Relaxed structures from a DFT study of the reaction SiH2Cl2(g) → SiHCl2* + H* (dissociative adsorption) at the two atoms of one dimer (bare Ge and bare Ge) on clean Si0.75Ge0.25(001)-2×1, strained to the lattice of Si (−1.0%)

They can include metastable forms and reference structures, such as a clean host or a free molecule. Learned potentials proposed many of the starting structures, and made any amorphous part.

A slab (Cl2Ge29H34Si84), relaxed in r2SCAN+rVV10 with the first 64 atoms held:
149
Lattice="15.3748 0 0 0 15.3748 0 0 0 27.5" pbc="T T F"
H 1.922 0.796 6.033
H 5.766 0.796 6.033
H 9.609 0.796 6.033
H 13.453 0.758 6
H 1.922 3.047 6.033
H 5.766 3.047 6.033
H 9.609 3.047 6.033
H 13.453 3.085 6
H 1.922 4.64 6.033
H 5.766 4.64 6.033
H 9.609 4.602 6
H 13.453 4.602 6
H 1.922 6.891 6.033
H 5.766 6.891 6.033
H 9.609 6.929 6
H 13.453 6.929 6
H 1.922 8.446 6
H 5.766 8.483 6.033
H 9.609 8.483 6.033
H 13.453 8.483 6.033
H 5.766 10.735 6.033
H 9.609 10.735 6.033
H 13.453 10.735 6.033
H 1.922 10.773 6
H 1.922 12.327 6.033
H 5.766 12.327 6.033
H 9.609 12.327 6.033
H 13.453 12.327 6.033
H 1.922 14.579 6.033
H 5.766 14.579 6.033
H 9.609 14.579 6.033
H 13.453 14.579 6.033
Si 1.922 1.922 7.009
Si 5.766 1.922 7.009
Si 9.609 1.922 7.009
Ge 13.453 1.922 7.009
Si 1.922 5.766 7.009
Si 5.766 5.766 7.009
Ge 9.609 5.766 7.009
Ge 13.453 5.766 7.009
Ge 1.922 9.609 7.009
Si 5.766 9.609 7.009
Si 9.609 9.609 7.009
Si 13.453 9.609 7.009
Si 1.922 13.453 7.009
Si 5.766 13.453 7.009
Si 9.609 13.453 7.009
Si 13.453 13.453 7.009
Si 0 1.922 8.391
Ge 3.844 1.922 8.391
Si 7.687 1.922 8.391
Si 11.531 1.922 8.391
Ge 0 5.766 8.391
Si 3.844 5.766 8.391
Si 7.687 5.766 8.391
Si 11.531 5.766 8.391
Si 0 9.609 8.391
Si 3.844 9.609 8.391
Si 7.687 9.609 8.391
Si 11.531 9.609 8.391
Ge 0 13.453 8.391
Ge 3.844 13.453 8.391
Si 7.687 13.453 8.391
Si 11.531 13.453 8.391
Si 7.607 3.849 9.742
Si 11.559 3.844 9.741
Si 7.657 11.528 9.743
Si 11.534 11.529 9.739
Si 7.675 0.002 9.76
Ge 11.588 0 9.795
Si 15.358 0.026 9.773
Si 15.323 3.815 9.774
Si 3.84 3.866 9.768
Si 0.022 7.715 9.765
Si 3.893 7.692 9.752
Ge 7.673 7.684 9.797
Ge 11.58 7.687 9.786
Si 3.838 11.51 9.761
Si 15.346 11.507 9.762
Ge 3.904 15.371 9.841
Si 1.961 7.698 11.05
Si 9.593 11.514 11.034
Si 1.904 0.01 11.082
Si 9.602 0 11.078
Si 1.889 3.838 11.054
Ge 9.576 3.847 11.059
Si 9.638 7.678 11.123
Si 1.9 11.532 11.053
Si 5.724 3.847 11.188
Si 13.425 3.806 11.202
Si 5.753 7.691 11.223
Ge 13.433 11.531 11.226
Ge 5.744 11.559 11.221
Si 13.512 0.005 11.251
Ge 13.531 7.713 11.27
Si 5.838 15.357 11.258
Si 1.909 1.925 12.401
Si 9.595 1.905 12.431
Si 1.91 5.767 12.374
Si 1.92 9.616 12.394
Si 9.637 9.616 12.412
Si 9.593 13.432 12.364
Si 1.92 13.46 12.388
Si 9.634 5.771 12.462
Si 13.415 1.918 12.634
Si 13.508 13.472 12.647
Ge 5.727 1.937 12.652
Ge 13.475 5.71 12.685
Ge 5.724 5.761 12.65
Ge 5.768 9.594 12.695
Si 13.471 9.636 12.713
Si 5.782 13.475 12.684
Si 3.694 1.828 13.947
Si 11.427 1.824 13.924
Si 3.691 5.869 13.936
Si 3.706 9.471 13.94
Si 7.83 9.767 13.94
Si 0.116 13.321 13.938
Si 7.811 13.349 13.919
Si 3.738 13.594 13.892
Ge 11.463 13.559 13.927
Ge 0.05 2.021 13.966
Ge 7.76 2.042 14.031
Si 0.147 5.647 13.954
Ge 7.773 5.655 14.015
Si 11.454 5.853 13.981
Si 11.456 9.501 13.958
Si 0.12 9.741 13.951
Si 10.582 3.841 14.711
Si 2.819 3.85 14.68
Si 0.988 7.699 14.667
Si 10.547 11.51 14.683
Si 0.984 15.341 14.694
Si 8.7 15.364 14.674
Ge 8.686 7.737 14.812
Ge 2.901 11.544 14.79
Si 10.917 0.027 15.415
Si 3.197 7.675 15.397
Si 8.316 11.564 15.406
Si 0.619 3.868 15.46
Si 0.563 11.537 15.469
Ge 3.269 15.369 15.526
Ge 11.066 7.692 15.581
Ge 8.329 3.846 15.673
H 5.901 9.445 16.452
Cl 4.475 11.82 17.263
Si 5.635 10.16 17.713
H 6.833 10.654 18.406
Cl 4.593 8.95 18.972

A slab (Cl2Ge29H34Si84), relaxed in r2SCAN+rVV10 with the first 64 atoms held:
149
Lattice="15.3748 0 0 0 15.3748 0 0 0 27.5" pbc="T T F"
H 1.922 0.796 6.033
H 5.766 0.796 6.033
H 9.609 0.796 6.033
H 13.453 0.758 6
H 1.922 3.047 6.033
H 5.766 3.047 6.033
H 9.609 3.047 6.033
H 13.453 3.085 6
H 1.922 4.64 6.033
H 5.766 4.64 6.033
H 9.609 4.602 6
H 13.453 4.602 6
H 1.922 6.891 6.033
H 5.766 6.891 6.033
H 9.609 6.929 6
H 13.453 6.929 6
H 1.922 8.446 6
H 5.766 8.483 6.033
H 9.609 8.483 6.033
H 13.453 8.483 6.033
H 5.766 10.735 6.033
H 9.609 10.735 6.033
H 13.453 10.735 6.033
H 1.922 10.773 6
H 1.922 12.327 6.033
H 5.766 12.327 6.033
H 9.609 12.327 6.033
H 13.453 12.327 6.033
H 1.922 14.579 6.033
H 5.766 14.579 6.033
H 9.609 14.579 6.033
H 13.453 14.579 6.033
Si 1.922 1.922 7.009
Si 5.766 1.922 7.009
Si 9.609 1.922 7.009
Ge 13.453 1.922 7.009
Si 1.922 5.766 7.009
Si 5.766 5.766 7.009
Ge 9.609 5.766 7.009
Ge 13.453 5.766 7.009
Ge 1.922 9.609 7.009
Si 5.766 9.609 7.009
Si 9.609 9.609 7.009
Si 13.453 9.609 7.009
Si 1.922 13.453 7.009
Si 5.766 13.453 7.009
Si 9.609 13.453 7.009
Si 13.453 13.453 7.009
Si 0 1.922 8.391
Ge 3.844 1.922 8.391
Si 7.687 1.922 8.391
Si 11.531 1.922 8.391
Ge 0 5.766 8.391
Si 3.844 5.766 8.391
Si 7.687 5.766 8.391
Si 11.531 5.766 8.391
Si 0 9.609 8.391
Si 3.844 9.609 8.391
Si 7.687 9.609 8.391
Si 11.531 9.609 8.391
Ge 0 13.453 8.391
Ge 3.844 13.453 8.391
Si 7.687 13.453 8.391
Si 11.531 13.453 8.391
Si 7.608 3.849 9.742
Si 11.56 3.843 9.74
Si 3.895 7.691 9.749
Si 7.657 11.527 9.744
Si 11.533 11.53 9.74
Si 7.675 0.002 9.76
Ge 11.588 0 9.794
Si 15.359 0.025 9.775
Si 15.321 3.816 9.774
Si 3.838 3.866 9.768
Si 0.021 7.715 9.765
Ge 7.673 7.683 9.796
Ge 11.581 7.687 9.784
Si 3.838 11.51 9.761
Si 15.345 11.507 9.766
Ge 3.907 15.372 9.84
Si 1.963 7.697 11.045
Si 9.595 11.515 11.036
Si 1.909 0.008 11.081
Si 9.602 -0.001 11.077
Si 1.887 3.838 11.055
Ge 9.579 3.847 11.056
Si 9.64 7.682 11.119
Si 1.901 11.532 11.056
Si 5.723 3.848 11.186
Si 13.424 3.808 11.204
Si 5.753 7.692 11.221
Ge 13.43 11.53 11.23
Ge 5.742 11.558 11.221
Si 13.51 0.005 11.252
Ge 13.53 7.714 11.27
Si 5.839 15.356 11.258
Si 1.907 1.924 12.4
Si 9.596 1.906 12.426
Si 1.906 5.769 12.374
Si 1.922 9.613 12.395
Si 9.632 9.618 12.41
Si 9.592 13.434 12.365
Si 1.923 13.459 12.394
Si 9.633 5.772 12.453
Ge 5.726 1.936 12.65
Si 13.41 1.918 12.635
Ge 5.723 5.762 12.649
Ge 13.465 5.713 12.688
Ge 5.768 9.592 12.693
Si 13.455 9.633 12.718
Si 5.784 13.474 12.686
Si 13.497 13.473 12.65
Si 3.694 1.829 13.944
Si 11.424 1.819 13.925
Si 3.689 5.876 13.934
Si 3.714 9.467 13.949
Si 0.112 9.731 13.944
Si 7.833 9.761 13.927
Si 0.111 13.334 13.932
Si 7.811 13.337 13.923
Si 3.749 13.598 13.911
Ge 11.454 13.552 13.933
Ge 0.046 2.023 13.966
Ge 7.76 2.03 14.023
Si 0.14 5.651 13.954
Ge 7.782 5.652 13.99
Si 11.443 5.864 13.984
Si 11.441 9.492 13.965
Si 10.584 3.842 14.702
Si 2.824 3.854 14.675
Si 0.988 7.696 14.677
Ge 2.877 11.542 14.74
Si 10.523 11.503 14.679
Si 0.98 15.349 14.702
Si 8.697 15.353 14.678
Ge 8.634 7.735 14.877
Si 10.913 0.024 15.417
Si 3.203 7.675 15.408
Si 0.576 11.537 15.431
Si 8.3 11.547 15.411
Ge 3.269 0.007 15.537
Si 0.626 3.871 15.455
Ge 8.333 3.845 15.643
Ge 11.055 7.69 15.605
H 5.658 5.661 16.545
Cl 7.179 7.987 17.329
Si 6.202 6.211 17.799
H 7.181 5.347 18.472
Cl 4.689 6.642 19.084

A slab (Cl2Ge29H34Si84), relaxed in r2SCAN+rVV10 with the first 64 atoms held:
149
Lattice="15.3748 0 0 0 15.3748 0 0 0 27.5" pbc="T T F"
H 1.922 0.796 6.033
H 5.766 0.796 6.033
H 9.609 0.796 6.033
H 13.453 0.758 6
H 1.922 3.047 6.033
H 5.766 3.047 6.033
H 9.609 3.047 6.033
H 13.453 3.085 6
H 1.922 4.64 6.033
H 5.766 4.64 6.033
H 9.609 4.602 6
H 13.453 4.602 6
H 1.922 6.891 6.033
H 5.766 6.891 6.033
H 9.609 6.929 6
H 13.453 6.929 6
H 1.922 8.446 6
H 5.766 8.483 6.033
H 9.609 8.483 6.033
H 13.453 8.483 6.033
H 5.766 10.735 6.033
H 9.609 10.735 6.033
H 13.453 10.735 6.033
H 1.922 10.773 6
H 1.922 12.327 6.033
H 5.766 12.327 6.033
H 9.609 12.327 6.033
H 13.453 12.327 6.033
H 1.922 14.579 6.033
H 5.766 14.579 6.033
H 9.609 14.579 6.033
H 13.453 14.579 6.033
Si 1.922 1.922 7.009
Si 5.766 1.922 7.009
Si 9.609 1.922 7.009
Ge 13.453 1.922 7.009
Si 1.922 5.766 7.009
Si 5.766 5.766 7.009
Ge 9.609 5.766 7.009
Ge 13.453 5.766 7.009
Ge 1.922 9.609 7.009
Si 5.766 9.609 7.009
Si 9.609 9.609 7.009
Si 13.453 9.609 7.009
Si 1.922 13.453 7.009
Si 5.766 13.453 7.009
Si 9.609 13.453 7.009
Si 13.453 13.453 7.009
Si 0 1.922 8.391
Ge 3.844 1.922 8.391
Si 7.687 1.922 8.391
Si 11.531 1.922 8.391
Ge 0 5.766 8.391
Si 3.844 5.766 8.391
Si 7.687 5.766 8.391
Si 11.531 5.766 8.391
Si 0 9.609 8.391
Si 3.844 9.609 8.391
Si 7.687 9.609 8.391
Si 11.531 9.609 8.391
Ge 0 13.453 8.391
Ge 3.844 13.453 8.391
Si 7.687 13.453 8.391
Si 11.531 13.453 8.391
Si 7.608 3.849 9.743
Si 11.559 3.843 9.741
Si 7.657 11.527 9.744
Si 11.536 11.53 9.738
Si 7.675 0.001 9.761
Ge 11.585 0 9.796
Si 15.357 0.025 9.774
Si 15.322 3.815 9.774
Si 3.84 3.866 9.769
Si 0.022 7.715 9.765
Si 3.895 7.691 9.75
Ge 7.673 7.684 9.796
Ge 11.579 7.686 9.785
Si 3.839 11.51 9.761
Si 15.347 11.507 9.764
Ge 3.906 15.372 9.84
Si 1.964 7.697 11.047
Si 9.598 11.516 11.032
Si 1.907 0.01 11.08
Si 9.6 0 11.083
Si 1.888 3.838 11.056
Ge 9.577 3.847 11.059
Si 9.638 7.679 11.122
Si 1.902 11.532 11.056
Si 5.724 3.85 11.189
Si 13.424 3.806 11.201
Si 5.754 7.69 11.223
Ge 13.433 11.53 11.227
Ge 5.743 11.557 11.223
Si 13.509 0.007 11.251
Ge 13.53 7.711 11.268
Si 5.838 15.357 11.258
Si 1.907 1.924 12.4
Si 9.591 1.906 12.433
Si 1.91 5.768 12.376
Si 1.922 9.613 12.395
Si 9.636 9.62 12.405
Si 9.587 13.43 12.366
Si 1.92 13.461 12.392
Si 9.625 5.771 12.457
Si 13.408 1.918 12.636
Si 13.498 13.473 12.646
Ge 5.728 1.937 12.651
Ge 13.469 5.71 12.683
Ge 5.727 5.763 12.655
Ge 5.768 9.591 12.694
Si 13.46 9.633 12.711
Si 5.78 13.476 12.684
Si 3.694 1.829 13.944
Si 11.421 1.824 13.929
Si 3.692 5.873 13.938
Si 0.112 9.728 13.944
Si 7.84 9.762 13.921
Si 0.108 13.335 13.931
Si 7.806 13.344 13.923
Si 3.744 13.598 13.908
Ge 11.457 13.552 13.93
Ge 0.045 2.024 13.965
Ge 7.758 2.044 14.035
Si 0.142 5.649 13.954
Ge 7.783 5.654 14.007
Si 11.445 5.849 13.975
Si 3.713 9.463 13.953
Si 11.45 9.492 13.959
Si 10.567 3.84 14.709
Si 2.823 3.852 14.677
Si 0.99 7.694 14.676
Ge 2.872 11.54 14.734
Si 10.535 11.502 14.672
Si 0.979 15.35 14.701
Si 8.693 15.362 14.675
Ge 8.645 7.742 14.88
Si 10.911 0.023 15.413
Si 3.204 7.67 15.415
Si 0.574 11.537 15.427
Si 8.304 11.552 15.404
Ge 3.267 0.006 15.536
Si 0.624 3.871 15.456
Ge 11.073 7.679 15.585
Ge 8.319 3.852 15.677
Cl 7.307 7.996 17.311
H 9.694 9.59 17.617
Si 8.542 9.227 18.454
H 7.711 10.351 18.908
Cl 9.182 8.148 20.055
